Relaxed structures from a DFT study of these cases:
- tricarbonyl(cycloheptatriene)molybdenum adsorbed on a full inhibitor layer of trimethoxy(propyl)silane (bound by Si(nPr)(OMe)3 → SiC5H13O2* + CH2O* + ½ H2; 2.0 per nm²) on bare W(110)
- the reaction Mo(cht)(CO)3 → Mo(cht)(CO)2* + CO* (Mo(cht)(CO)3 = tricarbonyl(cycloheptatriene)molybdenum) at a full inhibitor layer of trimethoxy(propyl)silane (bound by Si(nPr)(OMe)3 → SiC5H13O2* + CH2O* + ½ H2; 2.0 per nm²) on bare W(110)
- the reaction Mo(cht)(CO)3 → C10H7MoO3* + H* (by C-H scission; Mo(cht)(CO)3 = tricarbonyl(cycloheptatriene)molybdenum) at a full inhibitor layer of trimethoxy(propyl)silane (bound by Si(nPr)(OMe)3 → SiC5H13O2* + CH2O* + ½ H2; 2.0 per nm²) on bare W(110)
- the reaction [CH2O]* + Mo(cht)(CO)3 → [CH2O]Mo(cht)(CO)2* + CO (Mo(cht)(CO)3 = tricarbonyl(cycloheptatriene)molybdenum) at a full inhibitor layer of trimethoxy(propyl)silane (bound by Si(nPr)(OMe)3 → SiC5H13O2* + CH2O* + ½ H2; 2.0 per nm²) on bare W(110)
- tricarbonyl(cycloheptatriene)molybdenum adsorbed on a full inhibitor layer of trimethoxy(propyl)silane (bound by Si(nPr)(OMe)3 → SiC5H13O2* + CH2O* + ½ H2; 2.0 per nm²), less one molecule per cell, on bare W(110)
- the reaction Mo(cht)(CO)3 → C10H7MoO3* + H* (by C-H scission; Mo(cht)(CO)3 = tricarbonyl(cycloheptatriene)molybdenum) at a full inhibitor layer of trimethoxy(propyl)silane (bound by Si(nPr)(OMe)3 → SiC5H13O2* + CH2O* + ½ H2; 2.0 per nm²), less one molecule per cell, on bare W(110)

They can include metastable forms and reference structures, such as a clean host or a free molecule. Learned potentials proposed many of the starting structures, and made any amorphous part.

A slab (C28H53MoO12Si3W84), relaxed in r2SCAN+rVV10 with the first 42 atoms held:
181
Lattice="12.9382 0 0 -5.9863 11.47 0 0 0 32.5" pbc="T T F"
W 3.862 0.273 6
W 11.586 0.819 6
W 6.373 1.365 6
W 1.159 1.912 6
W 8.883 2.458 6
W 3.669 3.004 6
W -1.545 3.55 6
W 6.179 4.096 6
W 0.965 4.643 6
W 8.69 5.189 6
W 3.476 5.735 6
W -1.738 6.281 6
W 5.986 6.827 6
W 0.772 7.374 6
W 8.497 7.92 6
W 3.283 8.466 6
W -1.931 9.012 6
W 5.793 9.558 6
W 0.579 10.104 6
W -4.635 10.651 6
W 3.09 11.197 6
W 0 0 8.235
W 7.724 0.546 8.235
W 2.51 1.092 8.235
W 10.235 1.639 8.235
W 5.021 2.185 8.235
W -0.193 2.731 8.235
W 7.531 3.277 8.235
W 2.317 3.823 8.235
W 10.042 4.37 8.235
W 4.828 4.916 8.235
W -0.386 5.462 8.235
W 7.338 6.008 8.235
W 2.124 6.554 8.235
W -3.09 7.101 8.235
W 4.635 7.647 8.235
W -0.579 8.193 8.235
W 7.145 8.739 8.235
W 1.931 9.285 8.235
W -3.283 9.832 8.235
W 4.441 10.378 8.235
W -0.772 10.924 8.235
W -1.929 9.017 10.449
W -4.628 10.659 10.399
W 3.877 0.284 10.479
W 11.594 0.815 10.451
W 6.377 1.362 10.473
W 1.157 1.925 10.484
W 8.879 2.468 10.474
W 3.661 2.985 10.479
W -1.544 3.535 10.497
W 6.175 4.096 10.478
W 0.953 4.642 10.457
W 8.691 5.188 10.483
W 3.479 5.727 10.476
W -1.739 6.29 10.48
W 5.971 6.827 10.455
W 0.792 7.368 10.481
W 8.496 7.902 10.471
W 3.285 8.481 10.508
W 5.782 9.553 10.459
W 0.575 10.092 10.497
W 3.082 11.205 10.492
W -3.334 9.83 12.544
W 7.729 0.491 12.615
W 10.092 4.42 12.635
W 4.795 4.932 12.593
W 7.15 8.73 12.599
W 6.974 11.412 12.559
W 2.472 1.036 12.705
W 10.207 1.622 12.728
W 5.023 2.162 12.681
W -0.184 2.748 12.692
W 7.49 3.281 12.659
W 2.314 3.786 12.708
W -0.348 5.413 12.664
W 7.331 6.017 12.701
W 2.104 6.52 12.668
W -3.09 7.177 12.696
W 4.597 7.607 12.699
W -0.566 8.168 12.681
W -0.752 10.899 12.673
W 1.992 9.289 12.762
W 4.475 10.413 12.769
C 0.385 7.009 14.158
O 11.673 1.884 14.326
C -2.398 8.911 14.336
O -1.089 9.485 14.275
C 11.717 0.452 14.356
O 8.542 6.526 14.368
H 12.836 0.185 14.497
C 7.425 7.363 14.477
H -3.111 9.754 14.629
H 7.7 8.447 14.651
Si 3.169 2.746 14.839
Si 9.236 2.659 14.836
O 7.622 3.224 14.848
O 10.009 4.184 14.825
O 4.869 2.318 14.853
O 4.482 7.663 14.914
Si 3.938 9.289 14.916
O 2.626 1.094 14.962
O 2.228 9.125 15.038
H -2.46 8.203 15.167
H 11.298 0.101 15.294
H 6.754 7.043 15.274
H 4.923 0.307 15.389
H 6.469 1.201 15.424
H -1.627 5.649 15.371
O 0.345 6.998 15.416
H 6.168 4.506 15.478
H 4.44 5.71 15.481
C 5.406 1.249 15.648
H -0.995 4 15.58
H 1.861 11.087 15.59
C -1.879 4.638 15.68
H 2.894 6.569 15.669
H 0.477 9.964 15.672
C 3.98 6.654 15.778
H -4.482 11.07 15.796
C 7.109 4.107 15.854
C 1.539 10.075 15.859
C 1.757 0.643 15.994
H 0.84 1.242 16.025
H 7.816 4.919 16.037
H 6.553 9.88 16.027
H 2.96 4.534 16.424
H 10.294 1.221 16.512
H 8.561 1.254 16.644
C 9.444 1.904 16.557
C 2.864 3.458 16.568
H 5.248 1.446 16.706
H -2.235 4.652 16.706
C 4.483 9.773 16.669
H 1.798 3.3 16.78
H 6.934 3.532 16.766
H 4.247 6.892 16.814
C 5.985 9.578 16.914
H 1.757 9.881 16.912
H 4.19 10.8 16.9
H 2.271 0.699 16.953
H 6.201 8.512 17.039
H 1.735 5.65 17.234
C -1.333 9.305 17.246
O -1.813 10.372 17.193
O 9.246 6.992 17.284
C -2.539 7.163 17.256
H 3.912 9.157 17.377
Mo -0.647 7.54 17.509
H 4.767 3.262 17.553
C 3.717 3.047 17.774
H 8.979 3.641 17.819
H 3.656 1.966 17.937
C 9.565 2.719 17.857
H -0.046 4.317 17.898
H 10.606 3.028 17.988
H 2.443 7.73 18.048
H 6.352 11.424 17.991
C 1.146 6.032 18.054
C 6.499 10.347 18.124
H 7.565 10.17 18.288
C 0.082 5.255 18.427
C 1.519 7.35 18.466
H 8.084 1.609 18.988
H 3.457 4.841 18.976
H 5.964 10.054 19.031
H 9.724 0.974 19.135
C 9.137 1.894 19.067
C 3.339 3.759 19.068
C 0.759 8.263 19.218
H 2.297 3.57 19.334
H 1.188 9.255 19.33
H -1.619 4.82 19.626
C -0.782 5.521 19.626
C -1.338 6.931 19.557
C -0.562 8.1 19.708
H 3.968 3.421 19.895
H -2.376 7.035 19.857
H 9.267 2.447 20
H -1.041 8.997 20.087
H -0.227 5.354 20.56

A slab (C18H45O9Si3W84), relaxed in r2SCAN+rVV10 with the first 42 atoms held:
159
Lattice="12.9382 0 0 -5.9863 11.47 0 0 0 27.5" pbc="T T F"
W 3.862 0.273 6
W 11.586 0.819 6
W 6.373 1.365 6
W 1.159 1.912 6
W 8.883 2.458 6
W 3.669 3.004 6
W -1.545 3.55 6
W 6.179 4.096 6
W 0.965 4.643 6
W 8.69 5.189 6
W 3.476 5.735 6
W -1.738 6.281 6
W 5.986 6.827 6
W 0.772 7.374 6
W 8.497 7.92 6
W 3.283 8.466 6
W -1.931 9.012 6
W 5.793 9.558 6
W 0.579 10.104 6
W -4.635 10.651 6
W 3.09 11.197 6
W 0 0 8.235
W 7.724 0.546 8.235
W 2.51 1.092 8.235
W 10.235 1.639 8.235
W 5.021 2.185 8.235
W -0.193 2.731 8.235
W 7.531 3.277 8.235
W 2.317 3.823 8.235
W 10.042 4.37 8.235
W 4.828 4.916 8.235
W -0.386 5.462 8.235
W 7.338 6.008 8.235
W 2.124 6.554 8.235
W -3.09 7.101 8.235
W 4.635 7.647 8.235
W -0.579 8.193 8.235
W 7.145 8.739 8.235
W 1.931 9.285 8.235
W -3.283 9.832 8.235
W 4.441 10.378 8.235
W -0.772 10.924 8.235
W 0.951 4.64 10.438
W -4.624 10.656 10.407
W 3.877 0.278 10.489
W 11.592 0.817 10.455
W 6.374 1.363 10.483
W 1.154 1.923 10.486
W 8.874 2.47 10.476
W 3.666 2.98 10.48
W -1.549 3.528 10.498
W 6.174 4.097 10.484
W 8.694 5.189 10.49
W 3.479 5.728 10.469
W -1.738 6.279 10.47
W 5.976 6.828 10.457
W 0.792 7.375 10.458
W 8.497 7.902 10.473
W 3.291 8.492 10.496
W -1.916 8.998 10.47
W 5.782 9.557 10.46
W 0.58 10.102 10.498
W 3.084 11.212 10.494
W 7.721 0.507 12.634
W 10.094 4.419 12.647
W 4.806 4.921 12.599
W -0.362 5.45 12.603
W 2.106 6.525 12.577
W 7.143 8.73 12.602
W -3.342 9.835 12.564
W 6.96 11.414 12.559
W 2.468 1.045 12.709
W 10.2 1.634 12.741
W 5.004 2.151 12.705
W -0.192 2.759 12.694
W 7.491 3.284 12.664
W 2.313 3.811 12.683
W 7.346 6.021 12.704
W -3.068 7.181 12.726
W 4.601 7.614 12.689
W -0.557 8.142 12.656
W 1.976 9.297 12.734
W -0.748 10.895 12.68
W 4.456 10.412 12.784
O 11.686 1.894 14.337
C -2.37 8.809 14.348
O -1.04 9.358 14.281
C 11.72 0.463 14.366
O 8.525 6.554 14.402
H 12.835 0.182 14.515
C 7.402 7.388 14.477
H -3.049 9.72 14.568
H 7.67 8.477 14.652
Si 9.246 2.708 14.837
Si 3.065 2.804 14.829
O 4.768 2.39 14.93
O 7.612 3.224 14.874
O 10.004 4.249 14.886
O 4.439 7.627 14.917
Si 3.846 9.246 14.899
O 2.55 1.144 14.968
O 2.143 8.98 15.027
H -2.491 8.191 15.243
H 11.274 0.104 15.288
H -1.473 5.607 15.327
H 6.708 7.068 15.256
H 6.171 4.557 15.421
H 4.345 5.667 15.49
H 4.81 0.403 15.559
H 2.807 6.541 15.593
H 6.337 1.311 15.657
C 5.26 1.369 15.806
C 7.08 4.131 15.844
C -1.929 4.726 15.784
C 3.887 6.622 15.756
H -4.325 10.976 15.804
H -1.161 3.963 15.937
H 0.33 9.441 15.856
H 1.507 10.768 15.88
C 1.844 0.556 16.043
H 7.8 4.927 16.047
C 1.376 9.688 16.008
H 6.439 9.899 16.027
H 0.881 1.052 16.209
H 2.301 4.613 16.243
H 10.366 1.283 16.494
C 9.466 1.9 16.532
C 2.541 3.575 16.49
H 8.63 1.185 16.564
H 1.566 3.127 16.725
H -2.394 4.999 16.733
C 4.362 9.752 16.658
H 5.037 1.632 16.843
H 6.841 3.575 16.754
H 4.095 6.865 16.804
C 5.869 9.611 16.918
H 4.035 10.774 16.869
H 2.441 0.621 16.958
H 1.699 9.394 17.008
H 6.108 8.555 17.078
H 3.814 9.125 17.373
H 4.449 3.88 17.462
C 3.439 3.545 17.727
H 8.803 3.535 17.831
H 12.141 0.03 17.94
C 9.493 2.688 17.851
H 10.488 3.115 17.994
H 3.547 2.519 18.093
C 6.343 10.435 18.109
H 7.413 10.31 18.292
H 2.79 5.453 18.529
H 8.142 1.395 18.948
C 2.899 4.416 18.858
C 9.156 1.792 19.04
H 5.811 10.151 19.02
H 9.838 0.939 19.087
H 1.912 4.071 19.175
H 3.557 4.404 19.729
H 9.223 2.331 19.987

A slab (C18H45O9Si3W84), relaxed in r2SCAN+rVV10 with the first 42 atoms held:
159
Lattice="12.9382 0 0 -5.9863 11.47 0 0 0 27.5" pbc="T T F"
W 3.862 0.273 6
W 11.586 0.819 6
W 6.373 1.365 6
W 1.159 1.912 6
W 8.883 2.458 6
W 3.669 3.004 6
W -1.545 3.55 6
W 6.179 4.096 6
W 0.965 4.643 6
W 8.69 5.189 6
W 3.476 5.735 6
W -1.738 6.281 6
W 5.986 6.827 6
W 0.772 7.374 6
W 8.497 7.92 6
W 3.283 8.466 6
W -1.931 9.012 6
W 5.793 9.558 6
W 0.579 10.104 6
W -4.635 10.651 6
W 3.09 11.197 6
W 0 0 8.235
W 7.724 0.546 8.235
W 2.51 1.092 8.235
W 10.235 1.639 8.235
W 5.021 2.185 8.235
W -0.193 2.731 8.235
W 7.531 3.277 8.235
W 2.317 3.823 8.235
W 10.042 4.37 8.235
W 4.828 4.916 8.235
W -0.386 5.462 8.235
W 7.338 6.008 8.235
W 2.124 6.554 8.235
W -3.09 7.101 8.235
W 4.635 7.647 8.235
W -0.579 8.193 8.235
W 7.145 8.739 8.235
W 1.931 9.285 8.235
W -3.283 9.832 8.235
W 4.441 10.378 8.235
W -0.772 10.924 8.235
W 11.599 0.805 10.449
W -4.627 10.629 10.405
W 3.872 0.279 10.477
W 6.372 1.37 10.481
W 1.159 1.923 10.471
W 8.872 2.462 10.472
W 3.678 3.025 10.477
W -1.555 3.523 10.492
W 6.18 4.1 10.493
W 0.97 4.644 10.473
W 8.696 5.183 10.499
W 3.469 5.737 10.484
W -1.736 6.276 10.466
W 5.993 6.811 10.45
W 0.797 7.377 10.454
W 8.499 7.904 10.487
W 3.272 8.469 10.479
W -1.935 9.004 10.472
W 5.78 9.561 10.467
W 0.568 10.115 10.477
W 3.087 11.198 10.491
W 2.485 1.11 12.545
W 7.707 0.526 12.629
W -0.393 5.435 12.597
W -0.549 8.139 12.596
W 7.178 8.737 12.63
W -5.93 11.402 12.579
W 10.199 1.605 12.71
W 4.981 2.153 12.729
W -0.222 2.738 12.67
W 7.496 3.277 12.655
W 2.278 3.801 12.731
W 10.089 4.405 12.657
W 4.807 4.933 12.71
W 7.321 6.032 12.733
W 2.11 6.53 12.701
W -3.053 7.177 12.734
W 4.592 7.685 12.657
W 1.923 9.314 12.678
W -3.31 9.852 12.65
W 4.497 10.401 12.693
W -0.797 10.935 12.674
O 11.635 1.793 14.334
O -2.044 9.998 14.291
C 11.735 0.358 14.36
O 8.571 6.561 14.404
C -1.949 8.556 14.355
C 7.444 7.39 14.502
H 12.836 0.123 14.613
H -0.829 8.351 14.579
H 7.713 8.482 14.672
Si 9.225 2.574 14.823
O 2.275 9.249 14.832
O 7.624 3.151 14.914
O 2.405 3.659 14.914
Si 4.113 3.944 14.936
O 9.995 4.116 14.877
Si 3.453 7.95 14.854
O 4.808 2.366 14.962
O 2.318 6.645 14.987
H 5.207 11.407 15.211
H 6.55 4.836 15.311
H 6.77 7.064 15.295
H -2.447 8.186 15.257
H 3.747 0.635 15.403
H 1.645 11.122 15.361
H 1.816 1.806 15.649
H 0.578 3.066 15.608
H 0.615 5.697 15.578
H -2.04 5.751 15.689
H 5.467 0.624 15.806
C 4.564 1.238 15.806
C 1.632 2.874 15.811
H -1.111 4.235 15.82
C 7.275 4.203 15.823
H 0.576 7.462 15.78
C 1.754 10.129 15.813
C -2.11 4.678 15.876
C 1.203 6.571 15.867
H 8.145 4.81 16.073
H 0.766 9.788 16.14
H 9.709 0.68 16.282
C 9.596 1.748 16.497
H 5.224 7.7 16.532
C 4.284 8.264 16.538
H 4.608 9.316 16.462
H 6.836 3.764 16.714
C 4.26 4.658 16.711
H 5.017 5.448 16.673
H 2.433 10.191 16.664
H 4.329 1.566 16.817
H 10.587 2.076 16.833
H 1.876 3.152 16.84
H 3.311 5.189 16.841
H 10.4 4.5 16.867
H 1.549 6.464 16.899
H 7.581 1.623 17.269
C 8.581 1.889 17.633
H 5.363 3.126 17.798
C 3.594 8.044 17.887
H 2.622 8.545 17.922
H 8.515 2.932 17.956
C 4.517 3.801 17.957
H 3.385 6.98 18.014
H 3.657 3.153 18.157
H 2.98 11.432 18.554
C 8.935 1.018 18.833
H 5.666 5.292 19.029
H 4.668 9.589 18.969
H 5.41 7.994 19.067
C 4.453 8.521 19.054
H 9.921 1.279 19.226
C 4.8 4.647 19.195
H 3.953 5.293 19.435
H 8.21 1.128 19.643
H 3.963 8.352 20.016
H 5.005 4.025 20.069

A slab (C28H53MoO12Si3W84), relaxed in r2SCAN+rVV10 with the first 42 atoms held:
181
Lattice="12.9382 0 0 -5.9863 11.47 0 0 0 32.5" pbc="T T F"
W 3.862 0.273 6
W 11.586 0.819 6
W 6.373 1.365 6
W 1.159 1.912 6
W 8.883 2.458 6
W 3.669 3.004 6
W -1.545 3.55 6
W 6.179 4.096 6
W 0.965 4.643 6
W 8.69 5.189 6
W 3.476 5.735 6
W -1.738 6.281 6
W 5.986 6.827 6
W 0.772 7.374 6
W 8.497 7.92 6
W 3.283 8.466 6
W -1.931 9.012 6
W 5.793 9.558 6
W 0.579 10.104 6
W -4.635 10.651 6
W 3.09 11.197 6
W 0 0 8.235
W 7.724 0.546 8.235
W 2.51 1.092 8.235
W 10.235 1.639 8.235
W 5.021 2.185 8.235
W -0.193 2.731 8.235
W 7.531 3.277 8.235
W 2.317 3.823 8.235
W 10.042 4.37 8.235
W 4.828 4.916 8.235
W -0.386 5.462 8.235
W 7.338 6.008 8.235
W 2.124 6.554 8.235
W -3.09 7.101 8.235
W 4.635 7.647 8.235
W -0.579 8.193 8.235
W 7.145 8.739 8.235
W 1.931 9.285 8.235
W -3.283 9.832 8.235
W 4.441 10.378 8.235
W -0.772 10.924 8.235
W 0.954 4.654 10.447
W 5.992 6.826 10.424
W 3.853 0.268 10.493
W 11.601 0.813 10.455
W 6.384 1.375 10.457
W 1.158 1.914 10.495
W 8.878 2.464 10.469
W 3.669 2.991 10.464
W -1.547 3.514 10.492
W 6.171 4.103 10.472
W 8.691 5.182 10.474
W 3.477 5.736 10.48
W -1.738 6.278 10.463
W 0.787 7.388 10.479
W 8.507 7.926 10.49
W 3.264 8.469 10.489
W -1.935 9.002 10.496
W 5.777 9.566 10.456
W 0.568 10.109 10.468
W -4.599 10.647 10.453
W 3.088 11.199 10.495
W 7.732 0.529 12.612
W 5.03 2.195 12.641
W 10.087 4.389 12.64
W 4.798 4.961 12.622
W -0.361 5.421 12.576
W 4.584 7.677 12.645
W 7.151 8.75 12.59
W -0.761 10.94 12.592
W -5.943 11.411 12.585
W 2.484 1.044 12.742
W -0.182 2.735 12.703
W 7.52 3.288 12.65
W 2.313 3.816 12.653
W 7.304 6.007 12.665
W 2.109 6.511 12.741
W -3.061 7.106 12.679
W -0.599 8.216 12.655
W 1.918 9.311 12.713
W 4.479 10.413 12.684
W 10.197 1.616 12.756
W -3.267 9.835 12.859
O 11.655 1.783 14.336
O 8.446 6.527 14.347
C 11.626 0.335 14.36
C 7.349 7.401 14.414
C -2.217 8.242 14.474
H 7.653 8.474 14.631
H 6.716 11.469 14.574
H -1.109 8.428 14.683
O 4.918 2.401 14.797
Si 3.254 2.951 14.781
O 10.021 4.21 14.834
Si 9.264 2.65 14.883
O 7.634 3.161 14.87
Si 3.466 7.877 14.852
O 2.253 9.138 14.88
O -2.953 9.405 14.882
O 2.653 1.331 15.002
O 2.306 6.59 14.956
H -2.495 7.406 15.129
H -1.496 5.605 15.242
H 6.643 7.085 15.177
H 6.436 1.148 15.284
H 5.138 11.448 15.264
H 4.803 0.441 15.463
H 6.173 4.457 15.504
C 5.415 1.339 15.606
H 0.722 1.808 15.625
H 0.631 5.644 15.602
H 0.541 7.426 15.632
H 2.882 10.982 15.576
H 1.148 10.639 15.696
H 1.238 0.102 15.758
C 7.145 4.1 15.844
C -2 4.787 15.759
C 1.18 6.56 15.823
C 2.144 10.207 15.805
C 1.548 1.133 15.874
H 7.833 4.935 15.925
H -1.256 4.051 16.075
H 3.339 4.819 16.339
H 5.266 7.471 16.444
C 3.015 3.781 16.468
C 4.33 8.036 16.521
H -0.517 9.487 16.521
H 1.925 3.845 16.592
H -2.545 5.182 16.623
H 4.663 9.081 16.572
H 5.406 1.647 16.653
C 9.62 2.223 16.703
H 10.649 1.861 16.793
H 7.044 3.592 16.807
H 2.282 9.839 16.822
H 1.859 1.291 16.909
H 1.51 6.554 16.863
H 7.677 1.308 17.102
C 7.658 9.909 17.141
H 9.634 3.225 17.152
H -0.838 7.261 17.234
C 8.351 7.519 17.23
Mo -3.528 9.147 17.213
O 6.584 10.377 17.183
C -1.113 9.338 17.419
O 7.699 6.587 17.49
H -1.364 11.46 17.489
H 9.044 0.343 17.605
C 8.671 1.366 17.554
H 3.581 2.097 17.729
C 3.642 3.19 17.737
H 4.711 3.429 17.758
H 3.479 6.565 17.844
C 3.658 7.644 17.84
C -1.295 8.04 17.831
H 2.673 8.112 17.935
C -1.711 10.538 17.927
C -2.781 10.662 18.828
H 2.847 0.205 18.99
C 8.54 1.914 18.972
H 8.166 2.942 18.958
H 1.922 3.429 19.03
C 2.981 3.7 19.014
H 5.497 7.551 18.978
C 4.513 8.021 19.046
H 3.042 4.789 19.081
C -1.915 7.645 19.142
H 4.669 9.101 19.085
H -2.012 6.559 19.174
C -3.295 8.255 19.273
C -3.543 9.631 19.433
H 9.511 1.923 19.474
O 1.705 10.098 19.489
H 7.854 1.316 19.577
H 8.886 7.604 19.696
H 3.451 3.282 19.908
H -4.455 9.941 19.931
H 4.047 7.708 19.984
H -1.272 7.934 19.983
C 1.003 9.543 20.173

A slab (C27H53MoO11Si3W84), relaxed in r2SCAN+rVV10 with the first 42 atoms held:
179
Lattice="12.9382 0 0 -5.9863 11.47 0 0 0 32.5" pbc="T T F"
W 3.862 0.273 6
W 11.586 0.819 6
W 6.373 1.365 6
W 1.159 1.912 6
W 8.883 2.458 6
W 3.669 3.004 6
W -1.545 3.55 6
W 6.179 4.096 6
W 0.965 4.643 6
W 8.69 5.189 6
W 3.476 5.735 6
W -1.738 6.281 6
W 5.986 6.827 6
W 0.772 7.374 6
W 8.497 7.92 6
W 3.283 8.466 6
W -1.931 9.012 6
W 5.793 9.558 6
W 0.579 10.104 6
W -4.635 10.651 6
W 3.09 11.197 6
W 0 0 8.235
W 7.724 0.546 8.235
W 2.51 1.092 8.235
W 10.235 1.639 8.235
W 5.021 2.185 8.235
W -0.193 2.731 8.235
W 7.531 3.277 8.235
W 2.317 3.823 8.235
W 10.042 4.37 8.235
W 4.828 4.916 8.235
W -0.386 5.462 8.235
W 7.338 6.008 8.235
W 2.124 6.554 8.235
W -3.09 7.101 8.235
W 4.635 7.647 8.235
W -0.579 8.193 8.235
W 7.145 8.739 8.235
W 1.931 9.285 8.235
W -3.283 9.832 8.235
W 4.441 10.378 8.235
W -0.772 10.924 8.235
W 0.953 4.654 10.446
W 5.991 6.827 10.425
W 3.853 0.268 10.493
W 11.601 0.813 10.455
W 6.384 1.375 10.457
W 1.158 1.915 10.494
W 8.878 2.464 10.47
W 3.668 2.991 10.463
W -1.548 3.514 10.491
W 6.171 4.104 10.472
W 8.69 5.183 10.475
W 3.478 5.736 10.478
W -1.739 6.277 10.463
W 0.786 7.388 10.477
W 8.507 7.926 10.491
W 3.264 8.47 10.491
W -1.934 9.002 10.495
W 5.777 9.565 10.456
W 0.57 10.109 10.468
W -4.599 10.646 10.453
W 3.088 11.198 10.496
W 7.734 0.527 12.615
W 5.029 2.195 12.639
W 7.519 3.288 12.649
W 10.084 4.39 12.642
W 4.797 4.961 12.621
W -0.366 5.419 12.574
W 4.582 7.676 12.649
W 7.15 8.75 12.592
W -0.757 10.941 12.593
W -5.942 11.412 12.583
W 2.484 1.047 12.742
W -0.184 2.736 12.703
W 2.312 3.812 12.652
W 7.304 6.01 12.67
W 2.102 6.507 12.732
W -3.061 7.108 12.679
W -0.598 8.217 12.651
W 1.924 9.309 12.72
W 4.48 10.413 12.688
W 10.198 1.616 12.756
W -3.265 9.837 12.857
O 11.656 1.788 14.336
O 8.448 6.531 14.348
C 11.634 0.341 14.359
C 7.357 7.412 14.422
C -2.214 8.257 14.47
H 12.714 0.009 14.566
H 7.673 8.484 14.625
H -1.106 8.441 14.677
O 4.918 2.398 14.79
Si 3.255 2.958 14.784
O 10.014 4.211 14.836
Si 9.26 2.649 14.884
O 7.628 3.155 14.868
O 2.266 6.558 14.937
Si 3.447 7.822 14.854
O 2.252 9.098 14.906
O -2.942 9.425 14.877
O 2.648 1.341 15.011
H -2.497 7.424 15.126
H -1.505 5.607 15.249
H 6.659 7.112 15.198
H 6.435 1.141 15.262
H 5.157 11.451 15.267
H 4.802 0.438 15.455
H 6.152 4.428 15.508
H 0.462 7.364 15.532
C 5.418 1.334 15.594
H 0.72 1.838 15.626
H 1.372 10.789 15.617
H 0.64 5.595 15.68
H 3.142 10.803 15.674
H 1.221 0.129 15.779
C 7.135 4.094 15.839
C -2.011 4.789 15.764
C 1.143 6.555 15.807
C 2.255 10.181 15.819
C 1.54 1.159 15.883
H 7.81 4.942 15.904
H -1.268 4.053 16.083
H 3.375 4.832 16.339
H 5.113 7.053 16.39
C 3.046 3.796 16.474
C 4.348 7.832 16.512
H 4.924 8.767 16.534
H -0.51 9.579 16.502
H 5.422 1.642 16.641
H 1.96 3.867 16.621
H -2.559 5.184 16.626
C 9.61 2.226 16.706
H 10.646 1.887 16.805
H 7.058 3.594 16.808
H 1.471 6.675 16.84
H 2.219 9.805 16.844
H 1.851 1.326 16.917
H 7.676 1.294 17.093
C 7.662 9.882 17.123
O 6.569 10.31 17.144
H 9.595 3.225 17.163
H -0.803 7.344 17.232
C 8.45 7.507 17.221
Mo -3.501 9.179 17.211
C -1.095 9.422 17.407
H 4.599 0.068 17.485
H 9.052 0.315 17.547
C 8.674 1.338 17.537
O 7.849 6.54 17.477
H 3.588 2.11 17.738
C 3.696 3.2 17.728
H 4.773 3.396 17.706
C -1.257 8.125 17.827
H 3.205 6.625 17.892
C 3.686 7.607 17.876
C -1.715 10.609 17.921
H 2.89 8.336 18.059
C -2.788 10.717 18.821
H 5.48 6.916 18.874
H 2.824 0.254 18.977
C 8.554 1.825 18.978
H 8.145 2.839 19.015
C 3.111 3.756 19.023
C 4.707 7.676 19.009
H 5.205 8.648 19.018
H 2.037 3.559 19.076
H 3.253 4.836 19.087
H -1.908 6.654 19.219
C -1.852 7.742 19.155
C -3.254 8.307 19.277
C -3.536 9.677 19.426
H 9.533 1.849 19.461
H 7.902 1.177 19.567
H 8.943 7.636 19.698
H 3.58 3.306 19.902
H -4.456 9.971 19.919
H 4.239 7.52 19.984
H -1.215 8.081 19.983
